Relaxed point defects in Zr3SnO8 (P-43m)

Each is one defect in a periodic cell, named by the atoms that it adds and removes. Nearby atoms may have rearranged, and its site needn't be the most stable one. Unless it was free, the lattice is the bulk crystal's, which may come from another functional.

One interstitial Cu atom (CuO64Sn8Zr24, charge +2, atomic moments summing to 1 μB), loosely relaxed in r2SCAN:
97
Lattice="10.257 0 0 0 10.257 0 0 0 10.257" pbc="T T T"
Sn 0.044 0.056 0.045
O 6.281 1.122 1.115
O 3.971 3.982 1.051
O 1.114 6.288 1.115
O 9.129 9.137 1.133
O 1.203 1.206 1.205
O 9.09 4.002 1.165
O 6.247 6.254 1.157
O 3.994 9.1 1.166
O 3.717 1.427 1.406
O 6.618 3.645 1.445
O 1.416 3.724 1.406
O 3.637 6.628 1.446
O 8.762 1.467 1.457
O 8.745 6.622 1.479
O 1.461 8.768 1.459
O 6.614 8.753 1.478
Cu 2.394 2.403 2.391
Zr 5.243 2.532 2.528
Zr 2.525 5.25 2.526
Zr 7.646 5.164 2.546
Zr 5.155 7.655 2.545
Zr 10.217 7.687 2.548
Zr 7.678 10.224 2.547
Zr 10.037 2.619 2.609
Zr 2.612 10.045 2.609
O 3.484 3.493 3.484
O 6.624 1.454 3.634
O 1.446 6.63 3.636
O 1.42 1.428 3.716
O 8.651 3.679 3.67
O 6.569 6.579 3.697
O 3.673 8.659 3.671
O 8.798 8.806 3.663
O 6.139 3.948 3.943
O 3.938 6.145 3.943
O 3.978 1.058 3.962
O 9.095 1.176 3.991
O 1.049 3.986 3.963
O 9.09 6.281 3.975
O 1.169 9.102 3.991
O 6.273 9.1 3.973
Sn 10.219 5.141 5.133
Zr 7.7 7.709 5.138
Sn 5.132 10.226 5.132
Sn 10.248 10.255 5.093
Zr 2.529 2.535 5.242
Zr 7.644 2.554 5.156
Sn 5.157 5.166 5.152
Zr 2.547 7.654 5.155
O 3.945 3.954 6.138
O 6.245 1.167 6.243
O 1.159 6.254 6.244
O 1.114 1.123 6.278
O 9.093 3.979 6.269
O 6.291 6.3 6.293
O 3.969 9.102 6.27
O 9.117 9.127 6.262
O 3.636 1.454 6.614
O 8.745 1.481 6.611
O 1.445 3.646 6.612
O 6.576 3.704 6.574
O 3.695 6.585 6.574
O 8.797 6.606 6.6
O 1.471 8.755 6.611
O 6.594 8.807 6.597
Zr 5.156 2.555 7.64
Zr 2.548 5.165 7.642
Zr 10.216 2.554 7.676
Zr 7.7 5.145 7.702
Zr 5.137 7.709 7.702
Zr 10.237 7.707 7.701
Zr 2.546 10.224 7.677
Zr 7.697 10.246 7.7
O 3.671 3.678 8.65
O 6.609 1.482 8.747
O 1.475 6.62 8.747
O 1.459 1.469 8.759
O 8.794 3.665 8.793
O 6.597 6.605 8.797
O 3.657 8.803 8.794
O 8.763 8.772 8.765
O 9.127 1.14 9.126
O 3.991 1.173 9.083
O 1.165 4.002 9.082
O 6.27 3.98 9.091
O 3.973 6.278 9.091
O 9.119 6.267 9.124
O 1.132 9.139 9.129
O 6.259 9.127 9.122
Zr 2.61 2.618 10.034
Sn 5.09 0.004 10.248
Zr 7.678 2.556 10.215
Sn 5.134 5.142 10.219
Sn 10.253 5.098 10.248
Zr 2.549 7.687 10.216
Zr 7.698 7.706 10.24

One interstitial Cu atom (CuO128Sn16Zr48, charge +1), relaxed in r2SCAN:
193
Lattice="10.257 10.257 0 10.257 0 -10.257 0 10.257 -10.257" pbc="T T T"
O 11.392 11.392 -19.381
O 14.255 14.253 -19.38
O 16.531 16.527 -19.368
O 19.374 19.371 -19.368
Cu 12.823 12.821 -17.951
O 8.781 8.777 -16.861
O 16.868 16.865 -16.861
O 11.693 11.693 -16.82
O 13.955 13.948 -16.819
O 11.399 9.099 -16.524
O 9.101 11.396 -16.524
O 14.253 11.384 -16.52
O 16.547 14.246 -16.525
O 11.394 14.256 -16.519
O 14.249 16.542 -16.524
O 19.376 16.525 -16.525
O 16.529 19.373 -16.525
Zr 7.696 7.692 -15.383
Sn 10.26 10.257 -15.386
Sn 15.387 15.384 -15.386
Zr 12.823 12.821 -15.266
O 11.4 6.268 -14.245
O 9.119 9.116 -14.245
O 14.242 9.113 -14.243
O 6.271 11.397 -14.245
O 11.399 11.395 -14.227
O 16.531 11.403 -14.242
O 9.117 14.239 -14.242
O 14.249 14.247 -14.227
O 19.376 14.245 -14.245
O 11.406 16.528 -14.243
O 16.529 16.526 -14.245
O 14.248 19.374 -14.245
O 8.78 6.608 -13.906
O 6.611 8.777 -13.906
O 11.736 8.776 -13.905
O 8.78 11.733 -13.905
O 13.915 11.729 -13.874
O 11.732 13.912 -13.873
O 16.868 13.909 -13.906
O 13.912 16.865 -13.905
Zr 7.695 5.13 -12.821
Zr 5.133 7.692 -12.821
Zr 10.258 7.692 -12.821
Zr 12.82 10.245 -12.804
Zr 7.696 10.254 -12.821
Zr 10.248 12.817 -12.804
Zr 15.399 12.824 -12.804
Zr 12.828 15.396 -12.804
O 8.78 3.652 -11.737
O 6.611 6.607 -11.736
O 11.736 6.608 -11.736
O 3.655 8.777 -11.737
O 8.78 8.777 -11.736
O 13.912 8.776 -11.737
O 6.611 11.733 -11.737
O 11.735 11.732 -11.73
O 16.868 11.733 -11.737
O 8.779 13.909 -11.737
O 13.913 13.91 -11.73
O 11.735 16.865 -11.737
O 11.399 3.989 -11.415
O 9.119 6.268 -11.398
O 14.242 6.271 -11.399
O 6.272 9.116 -11.398
O 11.4 9.116 -11.397
O 16.529 9.116 -11.398
O 3.992 11.396 -11.415
O 9.12 11.397 -11.397
O 14.247 11.398 -11.391
O 19.374 11.402 -11.399
O 6.274 14.239 -11.399
O 11.401 14.244 -11.391
O 16.528 14.245 -11.397
O 9.118 16.526 -11.398
O 14.248 16.525 -11.397
O 11.405 19.371 -11.4
Sn 10.261 5.127 -10.256
Zr 7.696 7.692 -10.259
Zr 12.821 7.709 -10.268
Sn 5.13 10.257 -10.256
Sn 10.264 10.26 -10.253
Sn 15.387 10.258 -10.256
Zr 7.713 12.817 -10.268
Zr 12.824 12.821 -10.252
Zr 17.935 12.824 -10.268
Sn 10.261 15.384 -10.256
Sn 15.384 15.381 -10.253
Zr 12.827 17.932 -10.268
O 9.102 3.989 -9.118
O 6.271 6.268 -9.117
O 11.399 6.286 -9.117
O 3.993 9.098 -9.118
O 9.12 9.117 -9.116
O 14.247 9.123 -9.115
O 6.29 11.395 -9.118
O 11.402 11.399 -9.114
O 16.522 11.398 -9.115
O 9.126 14.244 -9.116
O 14.246 14.242 -9.114
O 11.401 16.519 -9.115
O 8.748 1.473 -8.783
O 6.604 3.652 -8.781
O 11.694 3.695 -8.822
O 3.656 6.601 -8.781
O 8.78 6.608 -8.781
O 13.915 6.64 -8.784
O 1.475 8.745 -8.785
O 6.612 8.776 -8.78
O 11.735 8.784 -8.781
O 16.869 8.776 -8.78
O 3.697 11.691 -8.823
O 8.787 11.732 -8.781
O 13.906 11.739 -8.774
O 6.643 13.912 -8.784
O 11.742 13.903 -8.775
O 8.779 16.866 -8.781
Zr 10.14 2.563 -7.693
Zr 7.679 5.139 -7.696
Zr 12.823 5.248 -7.692
Zr 5.143 7.674 -7.696
Zr 10.249 7.71 -7.696
Zr 15.399 7.709 -7.689
Zr 2.568 10.135 -7.691
Zr 7.713 10.245 -7.696
Zr 17.935 10.245 -7.689
Zr 12.824 10.261 -7.692
Zr 5.252 12.821 -7.693
Zr 10.265 12.821 -7.693
Zr 15.383 12.821 -7.693
Zr 7.713 15.396 -7.689
Zr 12.824 15.38 -7.692
Zr 10.249 17.932 -7.689
O 6.604 1.475 -6.604
O 3.649 3.645 -6.611
O 8.749 3.656 -6.601
O 1.478 6.601 -6.604
O 6.612 6.608 -6.604
O 11.733 6.642 -6.602
O 3.658 8.741 -6.602
O 8.779 8.776 -6.604
O 13.913 8.783 -6.603
O 6.642 11.729 -6.601
O 11.742 11.739 -6.611
O 8.787 13.91 -6.604
O 6.265 3.986 -6.27
O 3.989 6.26 -6.27
O 9.117 6.271 -6.274
O 6.274 9.113 -6.274
O 11.401 9.124 -6.27
O 9.126 11.398 -6.27
O 14.245 11.399 -6.271
O 11.402 14.243 -6.271
Sn 5.127 0.004 -5.133
Zr 7.678 2.56 -5.117
Sn 0.007 5.124 -5.133
Sn 5.13 5.127 -5.129
Sn 10.253 5.135 -5.122
Zr 2.563 7.674 -5.117
Zr 7.696 7.692 -5.124
Zr 12.828 7.71 -5.117
Sn 5.138 10.25 -5.122
Sn 10.26 10.258 -5.129
Zr 7.713 12.824 -5.117
Zr 12.824 12.821 -5.133
O 3.99 3.987 -3.995
O 6.272 6.269 -3.987
O 9.118 9.116 -3.987
O 11.401 11.398 -3.995
O 3.656 1.475 -3.655
O 1.478 3.653 -3.655
O 8.784 6.604 -3.652
O 6.607 8.781 -3.652
O 6.612 3.652 -3.648
O 3.655 6.608 -3.648
O 11.736 8.776 -3.648
O 8.779 11.733 -3.648
Zr 5.142 2.56 -2.582
Zr 2.563 5.139 -2.581
Zr 7.695 5.132 -2.564
Zr 5.135 7.692 -2.564
Zr 10.255 7.693 -2.564
Zr 12.828 10.245 -2.582
Zr 7.696 10.252 -2.564
Zr 10.249 12.824 -2.581
O 1.476 1.472 -1.512
O 3.659 3.656 -1.512
O 6.608 6.604 -1.476
O 8.783 8.78 -1.476
Zr 2.566 2.565 -0.12
Sn 5.137 5.134 -0.006
Zr 7.695 7.693 -0.004
Sn 10.254 10.251 -0.006

One interstitial Li atom (LiO64Sn8Zr24, charge -1), loosely relaxed in r2SCAN:
97
Lattice="10.257 0 0 0 10.257 0 0 0 10.257" pbc="T T T"
Zr 7.67 7.668 0.003
O 1.108 1.122 1.113
O 6.205 1.205 1.119
O 9.105 3.971 1.133
O 1.217 6.215 1.115
O 3.979 9.107 1.137
O 9.101 9.099 1.12
O 3.864 3.866 1.224
O 6.414 6.409 1.266
O 6.618 3.686 1.423
O 3.69 6.62 1.428
O 8.897 6.563 1.428
O 6.571 8.886 1.431
O 3.583 1.434 1.527
O 8.729 1.458 1.462
O 1.43 3.595 1.529
O 1.459 8.739 1.463
Li 2.55 2.554 2.543
Zr 5.183 2.576 2.524
Zr 10.148 2.562 2.543
Zr 2.585 5.184 2.524
Zr 7.673 5.169 2.528
Zr 5.173 7.677 2.53
Zr 10.255 7.684 2.548
Zr 2.57 10.149 2.549
Zr 7.678 10.255 2.544
O 1.504 1.5 3.6
O 6.631 1.469 3.64
O 1.465 6.626 3.64
O 3.651 8.724 3.648
O 8.774 8.778 3.626
O 3.579 3.573 3.655
O 8.735 3.659 3.653
O 6.579 6.578 3.751
O 6.205 3.986 3.9
O 3.986 6.2 3.905
O 3.993 1.104 4
O 9.129 1.15 3.972
O 1.116 3.985 4.007
O 9.108 6.275 3.969
O 1.148 9.126 3.975
O 6.267 9.109 3.966
Sn 0.004 0.006 5.101
Zr 7.679 2.566 5.113
Sn 5.145 5.14 5.133
Sn 10.238 5.134 5.124
Zr 2.566 7.678 5.114
Zr 7.693 7.696 5.135
Sn 5.138 10.24 5.137
Zr 2.566 2.563 5.21
O 1.143 1.144 6.232
O 3.973 3.967 6.244
O 9.127 9.125 6.241
O 6.271 1.162 6.252
O 9.099 3.99 6.267
O 1.148 6.268 6.252
O 6.269 6.283 6.314
O 3.987 9.09 6.262
O 6.564 3.702 6.474
O 3.69 6.558 6.479
O 3.655 1.451 6.631
O 8.771 1.486 6.6
O 1.461 3.653 6.636
O 8.788 6.613 6.583
O 1.486 8.77 6.602
O 6.607 8.804 6.577
Zr 5.17 2.581 7.689
Zr 10.255 2.566 7.687
Zr 7.674 5.111 7.701
Zr 2.576 5.173 7.689
Zr 5.111 7.672 7.703
Zr 10.237 7.691 7.676
Zr 7.694 10.237 7.677
Zr 2.565 10.256 7.684
O 1.46 1.46 8.731
O 3.688 3.697 8.737
O 6.57 1.35 8.788
O 8.889 3.688 8.801
O 1.36 6.575 8.785
O 6.578 6.573 8.789
O 8.798 8.797 8.758
O 3.697 8.909 8.806
O 6.409 3.833 8.957
O 3.843 6.423 8.961
O 9.104 1.151 9.105
O 9.053 6.271 9.106
O 6.275 9.044 9.108
O 1.153 9.103 9.106
O 3.982 1.226 9.161
O 1.207 3.981 9.161
Zr 2.584 2.589 10.18
Zr 7.671 2.576 10.196
Sn 5.125 5.126 10.241
Sn 10.242 5.136 10.234
Zr 2.583 7.676 10.198
Sn 5.13 10.24 10.218
Sn 10.243 10.241 10.23

One interstitial Li atom (LiO64Sn8Zr24, atomic moments summing to 0.8 μB), loosely relaxed in r2SCAN:
97
Lattice="10.257 0 0 0 10.257 0 0 0 10.257" pbc="T T T"
O 1.116 1.123 1.113
O 6.223 1.175 1.131
O 9.125 3.967 1.138
O 1.181 6.228 1.127
O 3.971 9.127 1.14
O 9.104 9.103 1.125
O 3.946 3.949 1.153
O 6.324 6.323 1.186
O 6.619 3.677 1.434
O 3.678 6.622 1.437
O 8.833 6.579 1.441
O 6.584 8.827 1.441
O 3.592 1.486 1.518
O 8.735 1.461 1.458
O 1.482 3.598 1.518
O 1.461 8.74 1.458
Li 2.554 2.557 2.548
Zr 5.199 2.57 2.536
Zr 10.159 2.561 2.545
Zr 2.575 5.198 2.537
Zr 7.679 5.155 2.536
Zr 5.157 7.682 2.539
Zr 10.246 7.685 2.547
Zr 2.565 10.159 2.548
Zr 7.682 10.244 2.546
O 1.508 1.506 3.598
O 6.633 1.469 3.641
O 3.591 3.589 3.617
O 8.737 3.657 3.647
O 1.468 6.631 3.64
O 3.653 8.733 3.646
O 8.78 8.781 3.636
O 6.593 6.592 3.691
O 6.224 3.978 3.934
O 3.979 6.221 3.937
O 3.993 1.114 3.994
O 9.134 1.15 3.966
O 1.12 3.989 3.996
O 9.11 6.272 3.968
O 1.149 9.133 3.967
O 6.268 9.11 3.965
Sn -0.001 0 5.108
Zr 7.684 2.564 5.122
Sn 5.136 5.133 5.13
Sn 10.243 5.132 5.122
Zr 2.564 7.682 5.122
Zr 7.693 7.694 5.125
Sn 5.136 10.243 5.129
Zr 2.563 2.562 5.203
O 1.146 1.147 6.228
O 3.969 3.965 6.233
O 9.119 9.118 6.248
O 6.269 1.155 6.255
O 9.103 3.984 6.262
O 1.144 6.27 6.253
O 6.273 6.281 6.282
O 3.983 9.099 6.26
O 6.581 3.681 6.537
O 3.672 6.578 6.541
O 3.656 1.458 6.629
O 8.776 1.476 6.592
O 1.463 3.655 6.633
O 8.783 6.605 6.586
O 1.475 8.777 6.592
O 6.601 8.794 6.581
Zr 5.154 2.575 7.688
Zr 10.244 2.563 7.683
Zr 7.677 5.122 7.694
Zr 2.57 5.156 7.686
Zr 5.123 7.676 7.693
Zr 10.244 7.692 7.676
Zr 2.562 10.245 7.682
Zr 7.695 10.243 7.676
O 1.465 1.465 8.731
O 3.676 3.684 8.742
O 6.586 1.411 8.776
O 8.828 3.674 8.783
O 1.419 6.589 8.773
O 6.574 6.57 8.792
O 3.681 8.841 8.789
O 8.792 8.79 8.765
O 6.322 3.915 9.046
O 9.108 1.15 9.102
O 3.977 1.188 9.144
O 1.175 3.976 9.144
O 3.922 6.332 9.05
O 9.084 6.275 9.098
O 1.151 9.107 9.101
O 6.279 9.076 9.098
Zr 2.573 2.575 10.166
Zr 7.676 2.572 10.212
Sn 5.134 5.132 10.234
Sn 10.242 5.133 10.237
Zr 2.574 7.681 10.213
Zr 7.676 7.674 10.245
Sn 5.13 10.241 10.227
Sn 10.244 10.242 10.231

One interstitial Li atom (LiO128Sn16Zr48, charge +1), loosely relaxed in r2SCAN:
193
Lattice="10.257 10.257 0 10.257 0 -10.257 0 10.257 -10.257" pbc="T T T"
O 11.39 11.39 -19.382
O 14.255 14.258 -19.382
O 16.528 16.531 -19.368
O 19.371 19.374 -19.368
Li 12.82 12.824 -17.949
Zr 17.96 15.396 -17.948
Zr 20.506 17.942 -17.948
O 8.784 8.787 -16.854
O 11.776 11.777 -16.902
O 13.866 13.871 -16.902
O 16.858 16.861 -16.854
O 11.407 9.139 -16.534
O 9.137 11.41 -16.534
O 14.257 11.391 -16.514
O 16.506 14.238 -16.534
O 11.383 14.255 -16.516
O 14.236 16.51 -16.534
O 19.372 16.531 -16.523
O 16.528 19.374 -16.523
Sn 10.257 5.131 -15.384
Zr 7.693 7.695 -15.382
Zr 12.82 7.685 -15.376
Sn 10.254 10.257 -15.381
Zr 17.96 12.825 -15.376
Sn 15.388 15.391 -15.381
Zr 12.822 12.823 -15.298
O 11.406 11.409 -14.263
O 14.236 14.238 -14.263
O 11.396 6.273 -14.242
O 9.114 9.117 -14.241
O 14.241 9.117 -14.241
O 6.27 11.399 -14.242
O 16.528 11.404 -14.241
O 9.114 14.243 -14.241
O 19.372 14.248 -14.242
O 11.402 16.531 -14.241
O 16.528 16.531 -14.241
O 14.246 19.374 -14.242
O 8.777 6.611 -13.904
O 6.608 8.78 -13.904
O 11.727 8.787 -13.911
O 8.783 11.729 -13.911
O 13.913 11.732 -13.877
O 11.729 13.916 -13.878
O 16.859 13.918 -13.911
O 13.916 16.861 -13.911
Zr 7.693 5.133 -12.82
Zr 12.821 5.139 -12.83
Zr 5.13 7.695 -12.82
Zr 10.255 7.695 -12.82
Zr 7.693 10.258 -12.82
Zr 12.82 10.252 -12.809
Zr 10.249 12.823 -12.81
Zr 15.394 12.825 -12.809
Zr 20.506 12.824 -12.83
Zr 12.822 15.396 -12.81
O 8.784 3.661 -11.728
O 6.608 6.611 -11.735
O 11.727 6.604 -11.729
O 3.659 8.786 -11.729
O 8.777 8.78 -11.735
O 13.907 8.78 -11.735
O 6.601 11.729 -11.728
O 11.733 11.735 -11.741
O 16.865 11.738 -11.735
O 8.777 13.909 -11.735
O 13.91 13.912 -11.74
O 11.736 16.868 -11.735
O 11.407 3.981 -11.377
O 9.115 6.274 -11.398
O 14.241 6.274 -11.398
O 6.271 9.117 -11.398
O 11.397 9.117 -11.398
O 16.526 9.119 -11.396
O 3.979 11.409 -11.376
O 9.115 11.399 -11.398
O 14.243 11.402 -11.389
O 19.371 11.404 -11.398
O 6.272 14.243 -11.398
O 11.4 14.245 -11.39
O 16.528 14.248 -11.398
O 9.117 16.528 -11.395
O 14.246 16.53 -11.398
O 11.401 19.374 -11.398
Sn 5.128 5.131 -10.256
Sn 10.254 5.133 -10.258
Zr 7.693 7.695 -10.257
Zr 12.821 7.706 -10.264
Sn 5.131 10.257 -10.258
Sn 10.257 10.26 -10.256
Sn 15.384 10.262 -10.254
Zr 7.703 12.823 -10.263
Zr 12.821 12.823 -10.255
Zr 17.94 12.824 -10.263
Sn 10.259 15.386 -10.254
Zr 12.822 17.942 -10.264
O 9.136 3.981 -9.105
O 6.27 6.273 -9.116
O 11.406 6.253 -9.106
O 3.979 9.139 -9.106
O 9.115 9.117 -9.116
O 14.243 9.126 -9.113
O 6.249 11.409 -9.105
O 11.396 11.399 -9.116
O 16.519 11.402 -9.113
O 9.123 14.245 -9.113
O 14.246 14.249 -9.116
O 11.399 16.522 -9.113
O 8.75 1.474 -8.783
O 6.613 3.655 -8.78
O 3.653 6.616 -8.78
O 8.783 6.605 -8.785
O 13.913 6.638 -8.783
O 1.473 8.753 -8.783
O 6.602 8.786 -8.785
O 11.733 8.775 -8.78
O 16.865 8.78 -8.777
O 8.772 11.735 -8.78
O 13.902 11.743 -8.772
O 6.635 13.915 -8.783
O 11.74 13.905 -8.773
O 8.777 16.868 -8.776
O 11.774 3.614 -8.739
O 3.612 11.778 -8.737
Zr 5.127 2.567 -7.691
Zr 10.17 2.568 -7.689
Zr 2.564 5.13 -7.692
Zr 7.682 5.139 -7.692
Zr 12.821 5.218 -7.692
Zr 5.136 7.685 -7.692
Zr 10.249 7.706 -7.692
Zr 15.394 7.706 -7.691
Zr 2.564 10.174 -7.692
Zr 7.703 10.252 -7.692
Zr 12.821 10.26 -7.692
Zr 17.939 10.252 -7.691
Zr 5.214 12.823 -7.69
Zr 10.258 12.824 -7.691
O 6.613 1.478 -6.603
O 3.645 3.648 -6.61
O 8.747 3.658 -6.6
O 1.476 6.616 -6.603
O 6.608 6.611 -6.606
O 11.729 6.637 -6.599
O 3.656 8.754 -6.599
O 8.777 8.78 -6.606
O 13.91 8.775 -6.603
O 6.636 11.732 -6.6
O 11.74 11.743 -6.61
O 8.772 13.913 -6.603
O 6.261 3.988 -6.27
O 3.986 6.265 -6.27
O 9.114 6.274 -6.271
O 6.272 9.117 -6.271
O 11.4 9.125 -6.269
O 9.124 11.402 -6.269
O 14.246 11.399 -6.266
O 11.396 14.248 -6.267
Sn 5.128 0.002 -5.127
Zr 2.564 2.567 -5.128
Zr 7.682 2.566 -5.119
Sn 5.126 5.129 -5.129
Sn 10.251 5.137 -5.121
Zr 7.693 7.695 -5.123
Zr 12.822 7.706 -5.119
Sn 5.135 10.253 -5.121
Sn 10.259 10.261 -5.129
O 3.986 3.989 -3.993
O 6.269 6.271 -3.987
O 9.117 9.119 -3.987
O 11.399 11.402 -3.993
O 3.653 1.478 -3.642
O 1.476 3.655 -3.642
O 6.608 3.652 -3.647
O 3.65 6.611 -3.647
O 8.779 6.609 -3.649
O 6.607 8.781 -3.649
O 11.736 8.78 -3.647
O 8.777 11.738 -3.647
Zr 5.136 2.566 -2.573
Zr 7.693 5.135 -2.563
Zr 5.132 7.695 -2.563
Zr 10.253 7.695 -2.563
Zr 7.693 10.256 -2.563
Zr 12.822 10.252 -2.573
O 1.472 1.475 -1.505
O 3.657 3.659 -1.505
O 6.607 6.609 -1.477
O 8.778 8.781 -1.477
Zr 2.565 2.567 -0.085
Sn 5.134 5.136 -0.004
Zr 7.693 7.695 -0.002
Sn 10.252 10.255 -0.004

One interstitial Be atom (BeO64Sn8Zr24), loosely relaxed in r2SCAN:
97
Lattice="10.257 0 0 0 10.257 0 0 0 10.257" pbc="T T T"
O 9.241 3.884 1.124
O 4.057 4.058 1.122
O 6.293 6.292 1.124
O 3.88 9.242 1.123
O 1.202 1.201 1.155
O 6.186 1.173 1.172
O 1.173 6.186 1.167
O 8.951 8.955 1.273
O 8.719 1.412 1.406
O 8.849 6.46 1.378
O 1.407 8.72 1.408
O 6.456 8.851 1.373
O 6.692 3.669 1.456
O 3.668 6.694 1.457
O 3.55 1.668 1.661
O 1.667 3.549 1.658
Zr 10.164 2.537 2.525
Zr 7.703 5.136 2.539
Zr 2.571 5.27 2.548
Zr 5.138 7.702 2.538
Zr 10.204 7.692 2.528
Zr 2.537 10.161 2.526
Zr 7.693 10.205 2.526
Be 2.594 2.591 2.581
Zr 5.272 2.571 2.552
O 1.661 1.66 3.521
O 3.524 3.524 3.524
O 8.71 3.651 3.631
O 6.6 6.601 3.633
O 3.656 8.713 3.633
O 6.678 1.461 3.674
O 1.462 6.678 3.67
O 8.822 8.819 3.773
O 9.235 1.15 3.881
O 9.104 6.271 3.936
O 6.275 9.105 3.93
O 1.155 9.233 3.888
O 4.031 1.103 4.049
O 1.098 4.028 4.043
O 6.196 3.971 3.957
O 3.97 6.197 3.956
Zr 7.707 2.559 5.124
Sn 5.134 5.135 5.139
Zr 2.558 7.708 5.123
Zr 7.686 7.683 5.127
Sn 10.205 10.207 5.146
Sn 10.226 5.176 5.155
Sn 5.179 10.223 5.154
Zr 2.56 2.555 5.256
O 1.171 1.169 6.16
O 3.96 3.961 6.193
O 6.277 6.275 6.25
O 6.293 1.151 6.293
O 9.105 3.956 6.252
O 1.152 6.292 6.289
O 3.952 9.107 6.253
O 9.078 9.081 6.338
O 8.842 1.4 6.456
O 8.792 6.555 6.537
O 1.399 8.837 6.462
O 6.549 8.793 6.529
O 6.589 3.658 6.586
O 3.66 6.59 6.584
O 3.668 1.468 6.69
O 1.466 3.667 6.686
Zr 7.712 0.007 7.704
Zr 10.202 2.541 7.68
Zr 5.133 2.553 7.703
Zr 2.554 5.133 7.703
Zr 7.691 5.14 7.671
Zr 0.006 7.714 7.703
Zr 5.141 7.69 7.672
Zr 2.541 10.202 7.682
O 1.41 1.415 8.696
O 3.674 3.673 8.726
O 6.46 1.389 8.845
O 8.824 3.775 8.794
O 1.392 6.47 8.837
O 6.548 6.547 8.765
O 3.773 8.82 8.792
O 8.829 8.828 8.823
O 8.959 1.276 8.954
O 1.277 8.967 8.958
O 6.291 3.949 9.101
O 3.948 6.288 9.101
O 9.073 6.341 9.062
O 6.341 9.072 9.057
O 3.887 1.152 9.232
O 1.157 3.894 9.229
Zr 2.519 2.52 10.157
Zr 7.705 2.544 10.192
Sn 5.162 5.161 10.198
Sn 10.215 5.167 10.197
Zr 2.543 7.706 10.192
Zr 7.705 7.708 10.249
Sn 5.169 10.214 10.198
Sn 10.231 10.233 10.229

One interstitial Be atom (BeO64Sn8Zr24, charge +1, atomic moments summing to 0.8 μB), loosely relaxed in r2SCAN:
97
Lattice="10.257 0 0 0 10.257 0 0 0 10.257" pbc="T T T"
O 1.089 1.092 1.098
O 4.02 4.025 1.097
O 6.173 1.185 1.191
O 9.198 3.944 1.166
O 1.17 6.172 1.166
O 6.28 6.291 1.178
O 9.08 9.09 1.18
O 3.929 9.198 1.19
O 8.812 6.559 1.437
O 6.547 8.825 1.402
O 8.705 1.45 1.455
O 6.668 3.677 1.465
O 3.663 6.666 1.456
O 1.438 8.7 1.465
O 3.487 1.628 1.632
O 1.621 3.493 1.633
Be 2.556 2.558 2.563
Zr 5.245 2.559 2.566
Zr 10.127 2.552 2.556
Zr 2.562 5.244 2.557
Zr 7.681 5.15 2.565
Zr 5.142 7.699 2.553
Zr 10.221 7.69 2.567
Zr 2.554 10.126 2.563
Zr 7.673 10.229 2.555
O 1.622 1.628 3.497
O 3.486 3.493 3.497
O 6.671 1.46 3.681
O 8.698 3.658 3.663
O 6.569 6.577 3.699
O 1.455 6.672 3.664
O 3.654 8.701 3.681
O 8.794 8.801 3.699
O 9.2 1.161 3.948
O 3.952 6.172 3.95
O 6.267 9.103 3.931
O 4.023 1.093 4.029
O 1.09 4.023 4.03
O 6.166 3.957 3.962
O 9.092 6.277 3.974
O 1.157 9.205 3.961
Zr 7.678 7.694 5.132
Zr 2.562 2.553 5.249
Zr 7.681 2.56 5.155
Sn 5.147 5.16 5.166
Sn 10.217 5.155 5.159
Zr 2.552 7.69 5.155
Sn 5.158 10.213 5.173
Sn 10.21 10.223 5.166
O 1.171 1.162 6.176
O 3.953 3.944 6.177
O 6.281 1.176 6.296
O 9.094 3.968 6.281
O 1.146 6.278 6.283
O 6.287 6.303 6.305
O 3.937 9.09 6.296
O 9.067 9.084 6.306
O 6.53 8.84 6.519
O 8.814 1.432 6.563
O 6.57 3.696 6.581
O 3.682 6.559 6.565
O 8.793 6.577 6.583
O 1.416 8.803 6.58
O 3.665 1.45 6.67
O 1.456 3.659 6.678
Zr 5.142 2.55 7.702
Zr 10.221 2.561 7.695
Zr 7.678 5.128 7.698
Zr 2.553 5.15 7.695
Zr 5.13 7.692 7.698
Zr 10.243 7.694 7.698
Zr 2.564 10.229 7.704
Zr 7.679 10.242 7.697
O 1.436 1.459 8.706
O 3.655 3.677 8.706
O 6.543 1.394 8.832
O 8.795 3.696 8.805
O 6.533 6.513 8.842
O 1.418 6.576 8.807
O 3.72 8.826 8.83
O 8.859 8.84 8.844
O 6.331 9.042 9.048
O 9.078 1.176 9.095
O 6.267 3.924 9.108
O 3.939 6.291 9.097
O 9.069 6.303 9.09
O 1.191 9.103 9.108
O 3.927 1.186 9.202
O 1.157 3.957 9.21
Zr 2.553 2.559 10.131
Zr 7.673 2.55 10.234
Sn 5.158 5.166 10.217
Sn 10.209 5.16 10.228
Zr 2.566 7.699 10.233
Zr 7.678 7.692 10.246
Sn 5.161 10.21 10.214
Sn 10.204 10.214 10.216
